Relaxed structures from a DFT study of interstitial C at the coherent twin boundary on (112) in Nb (Im-3m)

They can include metastable forms and reference structures, such as a clean host or a free molecule. Learned potentials proposed many of the starting structures, and made any amorphous part.

A guest at one site (CNb156), relaxed in r2SCAN with the slip held:
157
Lattice="0 -9.3442 0 8.5832 4.6721 0 0 0 35.1298" pbc="T T T"
Nb 0.538 -7.042 0.631
Nb 0.557 -2.355 0.636
Nb 3.418 -2.373 0.637
Nb 6.263 -2.377 0.645
Nb 3.395 -7.043 0.651
Nb 6.259 2.312 0.658
Nb 2.407 -4.671 1.979
Nb 5.259 -4.676 2.006
Nb 8.131 -4.658 1.973
Nb 2.409 0.006 1.977
Nb 5.259 -0.001 1.996
Nb 8.122 0.013 1.963
Nb 1.38 -6.967 3.324
Nb 1.398 -2.258 3.298
Nb 4.268 -2.312 3.335
Nb 7.111 -2.312 3.337
Nb 7.077 2.41 3.317
Nb 4.21 -6.956 3.364
Nb 0.329 -4.565 4.551
Nb 3.205 -4.578 4.699
Nb 6.077 -4.606 4.736
Nb 0.401 0.127 4.682
Nb 3.272 0.09 4.678
Nb 6.088 0.096 4.667
Nb 5.093 -2.253 6.023
Nb 7.92 -2.23 6.016
Nb 2.263 -2.134 5.962
Nb 7.886 2.54 5.967
Nb 5.048 2.456 6.076
Nb 2.201 -6.839 6.161
Nb 0.95 -4.235 7.155
Nb 6.858 0.092 7.35
Nb 3.938 -4.616 7.439
Nb 6.965 -4.551 7.399
Nb 1.27 0.121 7.369
Nb 4.135 0.078 7.368
C 1.981 -5.688 8.119
Nb 0.347 -6.935 8.7
Nb 6.04 -2.294 8.724
Nb 3.239 -2.242 8.743
Nb 0.413 -2.166 8.786
Nb 6.207 2.427 8.783
Nb 3.395 -7.078 8.946
Nb 1.888 -4.632 10.034
Nb 4.778 -4.63 10.141
Nb 7.62 0.072 10.131
Nb 7.619 -4.594 10.151
Nb 4.817 0.009 10.171
Nb 1.904 0.069 10.159
Nb 2.784 -2.281 11.528
Nb 5.645 -2.28 11.534
Nb 8.504 -2.263 11.508
Nb 5.659 2.381 11.544
Nb 8.519 2.393 11.543
Nb 2.791 -6.947 11.589
Nb 0.879 -4.612 12.836
Nb 3.741 -4.617 12.838
Nb 0.879 0.058 12.848
Nb 6.592 -4.611 12.854
Nb 3.756 0.036 12.873
Nb 6.614 0.056 12.864
Nb 1.877 -6.964 14.192
Nb 1.867 -2.294 14.194
Nb 4.726 -2.291 14.198
Nb 7.591 -2.285 14.187
Nb 4.746 2.382 14.206
Nb 7.599 2.386 14.196
Nb 2.848 -4.639 15.537
Nb 8.576 -4.631 15.538
Nb 2.855 0.03 15.547
Nb 8.573 0.034 15.541
Nb 5.716 -4.629 15.55
Nb 5.718 0.033 15.56
Nb 0.964 -6.986 16.892
Nb 3.826 -6.986 16.897
Nb 0.962 -2.319 16.897
Nb 3.821 -2.319 16.896
Nb 6.687 -2.314 16.898
Nb 6.687 2.36 16.901
Nb 1.929 -4.67 18.237
Nb 4.789 -4.668 18.24
Nb 7.653 -4.666 18.24
Nb 1.929 0.003 18.236
Nb 4.791 0.002 18.246
Nb 7.652 0.003 18.241
Nb 0.037 -7.024 19.583
Nb 2.896 -7.023 19.578
Nb 0.035 -2.351 19.582
Nb 2.896 -2.353 19.581
Nb 5.759 -2.352 19.583
Nb 5.758 2.323 19.583
Nb 1.008 -4.703 20.934
Nb 3.868 -4.703 20.934
Nb 6.73 -4.702 20.935
Nb 1.008 -0.032 20.93
Nb 3.869 -0.032 20.933
Nb 6.731 -0.031 20.936
Nb 1.985 -7.05 22.283
Nb 1.985 -2.379 22.282
Nb 4.847 -2.379 22.284
Nb 7.709 -2.379 22.286
Nb 4.846 2.294 22.283
Nb 7.707 2.294 22.285
Nb 0.113 -4.724 23.626
Nb 2.974 -4.723 23.626
Nb 5.835 -4.723 23.627
Nb 0.114 -0.051 23.626
Nb 2.974 -0.052 23.624
Nb 5.835 -0.052 23.625
Nb 1.069 -7.069 24.943
Nb 3.929 -7.068 24.941
Nb 1.067 -2.396 24.942
Nb 3.929 -2.397 24.942
Nb 6.791 -2.397 24.944
Nb 6.79 2.276 24.944
Nb 1.935 -4.742 26.328
Nb 4.798 -4.742 26.329
Nb 7.661 -4.742 26.33
Nb 1.938 -0.071 26.328
Nb 4.798 -0.071 26.328
Nb 7.658 -0.069 26.329
Nb 0.554 -7.085 27.693
Nb 3.415 -7.088 27.69
Nb 0.553 -2.415 27.693
Nb 3.415 -2.415 27.692
Nb 6.275 -2.414 27.694
Nb 6.274 2.257 27.695
Nb 2.574 -4.761 29.064
Nb 5.434 -4.76 29.065
Nb 8.294 -4.759 29.066
Nb 2.574 -0.088 29.065
Nb 5.435 -0.088 29.068
Nb 8.294 -0.086 29.066
Nb 1.624 -7.1 30.387
Nb 1.624 -2.428 30.389
Nb 4.486 -2.428 30.392
Nb 7.346 -2.426 30.392
Nb 4.486 2.243 30.392
Nb 7.346 2.243 30.396
Nb 0.639 -4.76 31.731
Nb 3.501 -4.764 31.731
Nb 6.357 -4.762 31.733
Nb 0.635 -0.088 31.729
Nb 3.501 -0.088 31.734
Nb 6.36 -0.087 31.736
Nb 2.522 -7.087 33.076
Nb 2.527 -2.416 33.077
Nb 5.384 -2.414 33.085
Nb 8.241 -2.412 33.084
Nb 5.384 2.255 33.095
Nb 8.247 2.259 33.086
Nb 1.537 -4.733 34.427
Nb 4.393 -4.739 34.437
Nb 7.247 -4.731 34.43
Nb 1.534 -0.057 34.421
Nb 4.394 -0.061 34.441
Nb 7.253 -0.054 34.437

A guest at one site (CNb156), relaxed in r2SCAN with the slip held:
157
Lattice="0 -9.3442 0 8.5832 4.6721 0 0 0 35.1298" pbc="T T T"
Nb 0.511 -6.968 0.639
Nb 3.373 -6.968 0.626
Nb 0.51 -2.287 0.632
Nb 3.373 -2.286 0.628
Nb 6.234 -2.287 0.627
Nb 6.231 2.385 0.621
Nb 2.409 -4.689 1.972
Nb 5.278 -4.684 1.957
Nb 8.125 -4.691 1.979
Nb 2.4 -0.024 1.977
Nb 5.253 -0.015 1.973
Nb 8.116 -0.013 1.983
Nb 1.423 -7.1 3.327
Nb 1.42 -2.415 3.325
Nb 4.286 -2.41 3.319
Nb 7.152 -2.412 3.331
Nb 4.29 2.252 3.31
Nb 7.154 2.262 3.323
Nb 0.416 -4.805 4.631
Nb 3.296 -4.812 4.611
Nb 6.19 -4.799 4.652
Nb 0.451 -0.143 4.702
Nb 3.292 -0.149 4.687
Nb 6.151 -0.133 4.689
Nb 2.3 -7.225 5.983
Nb 2.288 -2.551 6.024
Nb 5.181 -2.507 6.011
Nb 8.032 -2.505 6.038
Nb 5.194 2.12 5.994
Nb 8.033 2.141 6.036
Nb 4.312 -4.93 7.168
Nb 1.337 -4.918 7.331
Nb 7.116 -4.892 7.352
Nb 4.2 -0.282 7.353
Nb 1.345 -0.244 7.386
Nb 7.022 -0.231 7.385
Nb 3.295 -7.281 8.727
Nb 3.245 -2.782 8.746
Nb 6.157 -2.616 8.747
Nb 6.178 2.091 8.741
Nb 0.419 -7.252 8.766
C 2.844 -5.204 8.779
Nb 0.409 -2.61 8.771
Nb 4.701 -4.953 10.1
Nb 7.649 -4.904 10.111
Nb 1.909 -0.283 10.129
Nb 4.725 -0.29 10.1
Nb 7.481 -0.239 10.171
Nb 1.68 -4.933 10.432
Nb 5.58 -2.58 11.509
Nb 8.441 -2.564 11.546
Nb 5.587 2.147 11.503
Nb 8.443 2.149 11.543
Nb 2.738 -7.266 11.573
Nb 2.727 -2.557 11.555
Nb 6.582 -4.83 12.825
Nb 6.539 -0.157 12.84
Nb 3.724 -4.845 12.857
Nb 0.86 -0.172 12.868
Nb 3.716 -0.175 12.85
Nb 0.799 -4.835 12.968
Nb 1.864 -7.154 14.232
Nb 4.719 -2.463 14.193
Nb 7.569 -2.479 14.189
Nb 1.858 -2.447 14.226
Nb 4.719 2.227 14.191
Nb 7.567 2.246 14.192
Nb 5.707 -4.741 15.543
Nb 5.706 -0.069 15.519
Nb 2.855 -4.747 15.567
Nb 2.854 -0.078 15.558
Nb 8.567 -0.073 15.55
Nb 8.566 4.595 15.566
Nb 0.985 -7.038 16.899
Nb 3.844 -7.032 16.905
Nb 0.982 -2.356 16.907
Nb 3.846 -2.352 16.905
Nb 6.7 -2.356 16.883
Nb 6.696 2.321 16.888
Nb 1.961 -4.638 18.246
Nb 4.817 -4.632 18.244
Nb 7.675 -4.636 18.243
Nb 1.96 0.033 18.249
Nb 4.824 0.037 18.23
Nb 7.678 0.037 18.23
Nb 0.068 -6.925 19.575
Nb 2.932 -6.926 19.586
Nb 0.069 -2.252 19.579
Nb 2.935 -2.249 19.587
Nb 5.794 -2.246 19.573
Nb 5.793 2.42 19.575
Nb 1.045 -4.554 20.925
Nb 3.909 -4.552 20.933
Nb 6.768 -4.551 20.928
Nb 1.046 0.119 20.933
Nb 3.911 0.12 20.933
Nb 6.77 0.119 20.922
Nb 2.017 -6.867 22.28
Nb 2.019 -2.195 22.283
Nb 4.881 -2.193 22.281
Nb 7.739 -2.194 22.277
Nb 4.881 2.477 22.28
Nb 7.741 2.475 22.276
Nb 0.141 -9.19 23.618
Nb 0.143 -4.518 23.618
Nb 3.004 -4.518 23.62
Nb 5.864 -4.517 23.62
Nb 3.004 0.155 23.621
Nb 5.864 0.155 23.618
Nb 1.091 -6.845 24.941
Nb 3.954 -6.845 24.942
Nb 1.092 -2.174 24.941
Nb 3.954 -2.173 24.943
Nb 6.814 -2.172 24.94
Nb 6.814 2.498 24.94
Nb 1.939 -4.504 26.318
Nb 4.8 -4.504 26.321
Nb 7.66 -4.503 26.317
Nb 1.937 0.168 26.318
Nb 4.8 0.17 26.32
Nb 7.662 0.169 26.317
Nb 0.494 -6.835 27.679
Nb 3.356 -6.836 27.68
Nb 0.495 -2.164 27.678
Nb 3.355 -2.164 27.678
Nb 6.215 -2.163 27.678
Nb 6.217 2.509 27.68
Nb 2.502 -4.497 29.061
Nb 5.363 -4.496 29.061
Nb 8.225 -4.496 29.058
Nb 2.503 0.176 29.06
Nb 5.363 0.176 29.063
Nb 8.223 0.175 29.061
Nb 1.55 -6.835 30.382
Nb 4.411 -6.835 30.381
Nb 1.551 -2.163 30.379
Nb 4.412 -2.163 30.379
Nb 7.273 -2.162 30.379
Nb 7.274 2.508 30.379
Nb 0.564 -4.51 31.722
Nb 3.425 -4.51 31.721
Nb 6.287 -4.509 31.716
Nb 0.563 0.163 31.718
Nb 3.425 0.162 31.719
Nb 6.289 0.162 31.721
Nb 2.451 -6.869 33.073
Nb 2.452 -2.195 33.069
Nb 5.314 -2.193 33.067
Nb 8.177 -2.194 33.073
Nb 5.313 2.476 33.066
Nb 8.176 2.475 33.069
Nb 1.481 -4.571 34.425
Nb 4.342 -4.568 34.42
Nb 7.202 -4.568 34.412
Nb 1.477 0.099 34.419
Nb 4.342 0.101 34.419
Nb 7.206 0.102 34.428

A guest at one site (CNb156), relaxed in r2SCAN with the slip held:
157
Lattice="0 -9.3442 0 8.5832 4.6721 0 0 0 35.1298" pbc="T T T"
Nb 0.462 -7.022 0.616
Nb 3.318 -7.024 0.63
Nb 3.336 -2.352 0.623
Nb 0.469 -2.341 0.63
Nb 6.191 -2.349 0.616
Nb 6.178 2.329 0.631
Nb 2.41 -4.668 1.963
Nb 5.267 -4.669 1.98
Nb 8.128 -4.657 1.966
Nb 2.403 0.001 1.967
Nb 5.267 -0.003 1.975
Nb 8.134 0.013 1.966
Nb 1.496 -6.987 3.325
Nb 4.324 -6.987 3.345
Nb 1.472 -2.294 3.311
Nb 4.357 -2.322 3.316
Nb 7.226 -2.318 3.319
Nb 7.169 2.373 3.304
Nb 0.551 -4.614 4.614
Nb 3.437 -4.61 4.671
Nb 6.292 -4.622 4.705
Nb 3.438 0.016 4.665
Nb 6.298 0.033 4.67
Nb 0.569 0.077 4.676
Nb 5.377 -2.281 5.999
Nb 8.257 -2.278 6.026
Nb 2.482 -2.238 5.987
Nb 5.376 2.366 6.048
Nb 8.156 2.418 5.997
Nb 2.572 -6.917 6.133
Nb 1.44 -4.438 7.237
Nb 4.476 -0.073 7.335
Nb 4.43 -4.614 7.382
Nb 7.341 -4.611 7.38
Nb 1.59 0.023 7.359
Nb 7.264 -0.012 7.354
C 2.848 -5.815 8.102
Nb 0.931 -6.979 8.699
Nb 6.501 -2.36 8.734
Nb 0.765 -2.302 8.778
Nb 3.603 -2.33 8.753
Nb 6.632 2.312 8.793
Nb 3.925 2.051 8.978
Nb 2.301 -4.738 10.037
Nb 5.146 -4.719 10.14
Nb 7.918 -4.653 10.139
Nb 2.164 -0.039 10.148
Nb 7.996 -0.042 10.118
Nb 5.131 -0.138 10.192
Nb 0.167 -7.009 11.475
Nb 0.163 -2.35 11.53
Nb 2.998 -2.357 11.516
Nb 5.874 -2.36 11.524
Nb 5.92 2.284 11.55
Nb 3.047 -7.059 11.564
Nb 1.087 -4.69 12.829
Nb 3.926 -4.688 12.84
Nb 1.048 0.006 12.835
Nb 6.771 -4.658 12.855
Nb 3.932 -0.031 12.866
Nb 6.818 -0.011 12.863
Nb 2.011 -7.014 14.192
Nb 1.996 -2.342 14.187
Nb 4.855 -2.329 14.195
Nb 7.728 -2.32 14.188
Nb 4.875 2.332 14.213
Nb 7.729 2.341 14.198
Nb 0.058 -4.663 15.548
Nb 2.912 -4.667 15.541
Nb 0.05 0.019 15.532
Nb 2.918 0.002 15.54
Nb 5.773 -4.648 15.555
Nb 5.784 0.009 15.564
Nb 0.973 -6.995 16.892
Nb 3.839 -6.993 16.896
Nb 0.976 -2.322 16.891
Nb 3.834 -2.321 16.897
Nb 6.696 -2.316 16.904
Nb 6.701 2.359 16.901
Nb 1.895 -4.656 18.239
Nb 4.756 -4.651 18.243
Nb 7.619 -4.649 18.241
Nb 1.895 0.017 18.233
Nb 4.756 0.02 18.249
Nb 7.619 0.019 18.249
Nb 2.817 -6.99 19.578
Nb 2.816 -2.32 19.582
Nb 5.679 -2.317 19.587
Nb 8.541 -2.32 19.586
Nb 5.679 2.357 19.585
Nb 8.54 2.354 19.582
Nb 0.892 -4.659 20.933
Nb 3.753 -4.658 20.934
Nb 6.615 -4.657 20.937
Nb 0.891 0.013 20.93
Nb 3.751 0.015 20.933
Nb 6.614 0.015 20.939
Nb 1.834 -6.998 22.282
Nb 1.833 -2.327 22.282
Nb 4.695 -2.326 22.284
Nb 7.557 -2.326 22.287
Nb 4.695 2.347 22.283
Nb 7.556 2.346 22.286
Nb 2.799 -4.667 23.622
Nb 5.66 -4.666 23.624
Nb 8.522 -4.667 23.624
Nb 2.799 0.004 23.62
Nb 5.659 0.005 23.622
Nb 8.521 0.005 23.624
Nb 0.879 -7.009 24.943
Nb 3.738 -7.008 24.941
Nb 0.876 -2.337 24.944
Nb 3.737 -2.337 24.942
Nb 6.6 -2.336 24.944
Nb 6.599 2.336 24.944
Nb 1.714 -4.68 26.319
Nb 4.575 -4.679 26.319
Nb 7.438 -4.679 26.32
Nb 1.715 -0.008 26.318
Nb 4.574 -0.008 26.319
Nb 7.436 -0.007 26.321
Nb 0.284 -7.022 27.677
Nb 3.144 -7.023 27.674
Nb 0.282 -2.35 27.677
Nb 3.144 -2.35 27.676
Nb 6.006 -2.35 27.677
Nb 6.003 2.322 27.678
Nb 2.306 -4.696 29.052
Nb 5.167 -4.694 29.053
Nb 8.027 -4.693 29.053
Nb 2.306 -0.021 29.052
Nb 5.167 -0.022 29.054
Nb 8.027 -0.021 29.054
Nb 1.366 -7.036 30.372
Nb 4.228 -7.036 30.373
Nb 1.365 -2.363 30.373
Nb 4.226 -2.362 30.372
Nb 7.087 -2.363 30.373
Nb 7.089 2.309 30.376
Nb 0.401 -4.7 31.711
Nb 3.261 -4.704 31.71
Nb 6.123 -4.703 31.713
Nb 0.401 -0.029 31.71
Nb 3.262 -0.028 31.713
Nb 6.123 -0.026 31.715
Nb 2.319 -7.037 33.058
Nb 2.324 -2.365 33.061
Nb 5.181 -2.363 33.057
Nb 8.04 -2.363 33.058
Nb 5.182 2.309 33.069
Nb 8.046 2.308 33.066
Nb 1.385 -4.695 34.407
Nb 4.242 -4.699 34.412
Nb 7.105 -4.694 34.412
Nb 1.385 -0.022 34.407
Nb 4.245 -0.024 34.417
Nb 7.109 -0.016 34.418

A guest at one site (CNb156), relaxed in r2SCAN with the slip held:
157
Lattice="0 -9.3442 0 8.5832 4.6721 0 0 0 35.1298" pbc="T T T"
Nb 0.487 -7.003 0.621
Nb 0.505 -2.292 0.6
Nb 3.372 -2.348 0.625
Nb 6.212 -2.34 0.634
Nb 6.184 2.38 0.617
Nb 3.321 -6.995 0.662
Nb 8.029 0.073 1.853
Nb 2.329 -4.618 1.976
Nb 5.212 -4.634 2.016
Nb 8.114 -4.576 1.977
Nb 2.388 0.034 1.971
Nb 5.208 0.055 1.962
Nb 4.244 -2.306 3.332
Nb 7.067 -2.266 3.321
Nb 1.404 -2.179 3.266
Nb 7.03 2.519 3.268
Nb 4.188 -6.933 3.36
Nb 1.332 -6.882 3.453
Nb 0.067 -4.255 4.477
Nb 3.094 -4.679 4.745
Nb 6.112 -4.584 4.721
Nb 3.298 0 4.696
Nb 0.414 0.075 4.704
Nb 6 0.069 4.681
C 1.074 -5.734 5.383
Nb 5.1 -2.361 6.044
Nb 8.017 -2.276 6.036
Nb 2.267 -2.299 6.054
Nb 5.172 2.392 6.063
Nb 7.948 2.491 6.089
Nb 2.44 -7.163 6.203
Nb 1.295 -4.677 7.313
Nb 4.174 -4.673 7.401
Nb 7.058 -4.653 7.414
Nb 1.359 -0.029 7.436
Nb 4.254 -0.043 7.421
Nb 7.05 0.038 7.394
Nb 6.237 -2.35 8.745
Nb 0.514 -6.995 8.793
Nb 3.365 -2.362 8.793
Nb 0.511 -2.297 8.808
Nb 6.238 2.345 8.795
Nb 3.391 -7.011 8.855
Nb 7.682 0.014 10.144
Nb 4.816 -4.657 10.151
Nb 7.694 -4.652 10.16
Nb 1.932 -4.649 10.156
Nb 1.989 0.004 10.175
Nb 4.847 -0.012 10.165
Nb 2.813 -6.975 11.546
Nb 2.811 -2.327 11.545
Nb 5.671 -2.324 11.532
Nb 8.535 -2.317 11.535
Nb 5.676 2.36 11.536
Nb 8.533 2.353 11.546
Nb 0.893 -4.651 12.854
Nb 3.765 -4.646 12.858
Nb 6.629 -4.646 12.855
Nb 0.91 0.021 12.863
Nb 3.771 0.017 12.865
Nb 6.619 0.017 12.857
Nb 1.892 -6.985 14.198
Nb 1.886 -2.318 14.206
Nb 4.747 -2.319 14.204
Nb 7.609 -2.317 14.195
Nb 4.752 2.361 14.2
Nb 7.607 2.357 14.198
Nb 5.717 -4.651 15.548
Nb 8.579 -4.651 15.548
Nb 8.574 0.017 15.547
Nb 2.854 -4.652 15.552
Nb 2.857 0.02 15.554
Nb 5.716 0.016 15.551
Nb 0.961 -6.99 16.9
Nb 3.822 -6.991 16.9
Nb 0.959 -2.32 16.902
Nb 3.822 -2.321 16.904
Nb 6.684 -2.321 16.902
Nb 6.683 2.352 16.9
Nb 1.922 -4.661 18.243
Nb 4.783 -4.663 18.243
Nb 7.644 -4.662 18.241
Nb 1.921 0.011 18.243
Nb 4.783 0.01 18.243
Nb 7.643 0.009 18.241
Nb 0.021 -7.007 19.584
Nb 2.882 -7.006 19.585
Nb 0.02 -2.335 19.583
Nb 2.883 -2.335 19.585
Nb 5.745 -2.335 19.584
Nb 5.743 2.337 19.584
Nb 0.993 -4.679 20.935
Nb 3.853 -4.68 20.936
Nb 6.714 -4.68 20.935
Nb 0.992 -0.008 20.935
Nb 3.853 -0.008 20.936
Nb 6.715 -0.008 20.935
Nb 1.967 -7.023 22.285
Nb 1.968 -2.351 22.283
Nb 4.83 -2.351 22.284
Nb 7.69 -2.351 22.284
Nb 4.828 2.321 22.285
Nb 7.69 2.321 22.284
Nb 0.093 -4.693 23.623
Nb 2.954 -4.694 23.624
Nb 5.815 -4.694 23.625
Nb 0.093 -0.023 23.624
Nb 2.955 -0.022 23.625
Nb 5.816 -0.022 23.625
Nb 1.049 -7.039 24.939
Nb 3.91 -7.039 24.941
Nb 1.048 -2.366 24.94
Nb 3.909 -2.367 24.942
Nb 6.771 -2.367 24.94
Nb 6.771 2.305 24.941
Nb 1.917 -4.714 26.325
Nb 4.779 -4.715 26.326
Nb 7.64 -4.715 26.326
Nb 1.919 -0.043 26.326
Nb 4.781 -0.042 26.327
Nb 7.639 -0.041 26.325
Nb 0.536 -7.06 27.684
Nb 3.397 -7.062 27.687
Nb 0.536 -2.389 27.687
Nb 3.397 -2.388 27.688
Nb 6.258 -2.386 27.688
Nb 6.258 2.284 27.692
Nb 2.555 -4.738 29.058
Nb 5.414 -4.734 29.059
Nb 8.275 -4.733 29.055
Nb 2.555 -0.061 29.06
Nb 5.416 -0.059 29.063
Nb 8.276 -0.061 29.059
Nb 1.601 -7.074 30.377
Nb 1.604 -2.403 30.378
Nb 4.463 -2.401 30.383
Nb 7.321 -2.399 30.383
Nb 4.463 2.27 30.392
Nb 7.325 2.272 30.387
Nb 0.613 -4.735 31.719
Nb 3.47 -4.74 31.723
Nb 6.324 -4.729 31.717
Nb 0.608 -0.057 31.712
Nb 3.471 -0.059 31.727
Nb 6.331 -0.054 31.727
Nb 2.481 -7.06 33.08
Nb 2.499 -2.389 33.062
Nb 5.346 -2.388 33.071
Nb 8.203 -2.385 33.063
Nb 5.347 2.297 33.086
Nb 8.222 2.301 33.067
Nb 1.497 -4.704 34.417
Nb 4.346 -4.701 34.44
Nb 7.215 -4.683 34.411
Nb 1.494 -0.023 34.41
Nb 4.341 -0.026 34.429
Nb 7.206 -0.013 34.408

A guest at one site (CNb156), relaxed in r2SCAN with the slip held:
157
Lattice="0 -9.3442 0 8.5832 4.6721 0 0 0 35.1298" pbc="T T T"
Nb 0.485 -7.001 0.649
Nb 3.346 -7.001 0.649
Nb 0.487 -2.328 0.649
Nb 3.348 -2.329 0.648
Nb 6.208 -2.328 0.649
Nb 6.209 2.344 0.649
Nb 2.404 -4.659 1.99
Nb 5.265 -4.659 1.992
Nb 8.126 -4.659 1.992
Nb 2.404 0.012 1.991
Nb 5.265 0.013 1.991
Nb 8.126 0.014 1.992
Nb 1.455 -6.992 3.341
Nb 4.316 -6.992 3.342
Nb 1.456 -2.32 3.341
Nb 4.316 -2.321 3.342
Nb 7.177 -2.32 3.343
Nb 7.177 2.353 3.342
Nb 0.509 -4.654 4.692
Nb 3.371 -4.655 4.692
Nb 6.231 -4.655 4.694
Nb 0.51 0.017 4.693
Nb 3.371 0.017 4.692
Nb 6.231 0.017 4.693
Nb 2.403 -6.99 6.032
Nb 2.403 -2.318 6.034
Nb 5.265 -2.32 6.035
Nb 8.125 -2.318 6.033
Nb 5.264 2.354 6.033
Nb 8.123 2.354 6.033
Nb 1.468 -4.655 7.358
Nb 4.329 -4.654 7.359
Nb 7.19 -4.653 7.361
Nb 1.469 0.017 7.358
Nb 4.329 0.014 7.357
Nb 7.189 0.015 7.358
Nb 0.645 -6.993 8.728
Nb 3.505 -6.992 8.729
Nb 0.637 -2.323 8.727
Nb 3.499 -2.322 8.732
Nb 6.364 -2.321 8.736
Nb 6.364 2.352 8.729
Nb 2.111 -4.661 10.087
Nb 4.973 -4.654 10.095
Nb 7.835 -4.66 10.094
Nb 2.111 0.013 10.086
Nb 4.975 0.015 10.089
Nb 7.837 0.008 10.09
Nb 0.093 -6.998 11.479
Nb 2.953 -6.992 11.472
Nb 0.089 -2.327 11.471
Nb 2.95 -2.316 11.481
Nb 5.815 -2.319 11.479
Nb 5.813 2.352 11.467
Nb 1.022 -4.654 12.788
Nb 6.758 -4.658 12.796
Nb 3.889 -4.644 12.793
Nb 1.036 0.02 12.789
Nb 3.892 0.035 12.788
Nb 6.749 0.022 12.799
Nb 1.974 -6.974 14.137
Nb 2.001 -2.285 14.126
Nb 4.881 -2.286 14.124
Nb 4.838 2.372 14.135
Nb 7.706 2.358 14.126
Nb 7.726 -2.303 14.157
Nb 2.935 -4.605 15.429
Nb 0.043 -4.603 15.487
Nb 5.783 -4.63 15.485
Nb 0.062 0.019 15.485
Nb 2.914 0.097 15.489
Nb 5.766 0.067 15.52
Nb 1.003 -2.215 16.814
Nb 3.901 -2.22 16.828
Nb 6.681 2.405 16.832
Nb 3.795 -6.919 16.856
Nb 6.685 -2.307 16.858
Nb 0.909 -6.897 16.96
Nb 2.064 -4.39 18.068
Nb 7.579 -4.753 18.196
Nb 4.802 -4.664 18.211
Nb 1.888 0.056 18.227
Nb 4.697 0.105 18.235
Nb 7.589 0.05 18.221
C 0.65 -5.745 18.886
Nb 2.639 -6.914 19.529
Nb 2.875 -2.264 19.593
Nb 5.579 -2.35 19.595
Nb 5.668 2.306 19.561
Nb 8.563 2.343 19.575
Nb 8.243 -2.634 19.755
Nb 0.893 -4.719 20.84
Nb 3.748 -4.71 20.929
Nb 6.59 -4.81 20.987
Nb 0.933 -0.106 20.998
Nb 3.782 -0.003 20.95
Nb 6.615 -0.031 20.952
Nb 1.848 -7.059 22.294
Nb 1.909 -2.365 22.317
Nb 4.738 -2.403 22.317
Nb 7.622 2.246 22.306
Nb 4.725 2.287 22.269
Nb 7.555 -2.412 22.393
Nb 2.849 -4.729 23.624
Nb 2.886 -0.038 23.648
Nb 5.732 -0.043 23.636
Nb 5.705 -4.763 23.653
Nb 0.011 -4.716 23.652
Nb 0.014 -0.081 23.662
Nb 3.831 -7.061 24.946
Nb 0.98 -7.056 24.962
Nb 0.983 -2.383 24.974
Nb 3.837 -2.388 24.96
Nb 6.7 -2.396 24.967
Nb 6.701 2.272 24.974
Nb 1.839 -4.715 26.333
Nb 4.703 -4.725 26.333
Nb 7.571 -4.726 26.341
Nb 1.842 -0.041 26.347
Nb 4.695 -0.041 26.341
Nb 7.56 -0.041 26.345
Nb 0.402 -7.042 27.702
Nb 3.259 -7.043 27.702
Nb 0.39 -2.377 27.704
Nb 3.258 -2.377 27.689
Nb 6.124 -2.374 27.694
Nb 6.111 2.298 27.708
Nb 2.403 -4.701 29.078
Nb 5.265 -4.695 29.077
Nb 8.126 -4.698 29.082
Nb 2.406 -0.028 29.079
Nb 5.266 -0.03 29.078
Nb 8.123 -0.029 29.084
Nb 1.458 -7.028 30.4
Nb 1.458 -2.356 30.397
Nb 4.319 -2.356 30.391
Nb 7.18 -2.355 30.397
Nb 4.319 2.317 30.401
Nb 7.179 2.318 30.403
Nb 0.482 -4.684 31.738
Nb 3.343 -4.685 31.736
Nb 6.204 -4.684 31.736
Nb 0.483 -0.013 31.736
Nb 3.344 -0.014 31.735
Nb 6.203 -0.013 31.738
Nb 2.383 -7.015 33.086
Nb 2.384 -2.343 33.084
Nb 5.244 -2.343 33.086
Nb 8.104 -2.342 33.088
Nb 5.244 2.33 33.088
Nb 8.106 2.33 33.088
Nb 1.429 -4.672 34.437
Nb 4.29 -4.672 34.437
Nb 7.15 -4.671 34.437
Nb 1.429 0.001 34.436
Nb 4.289 0 34.437
Nb 7.151 0.001 34.438
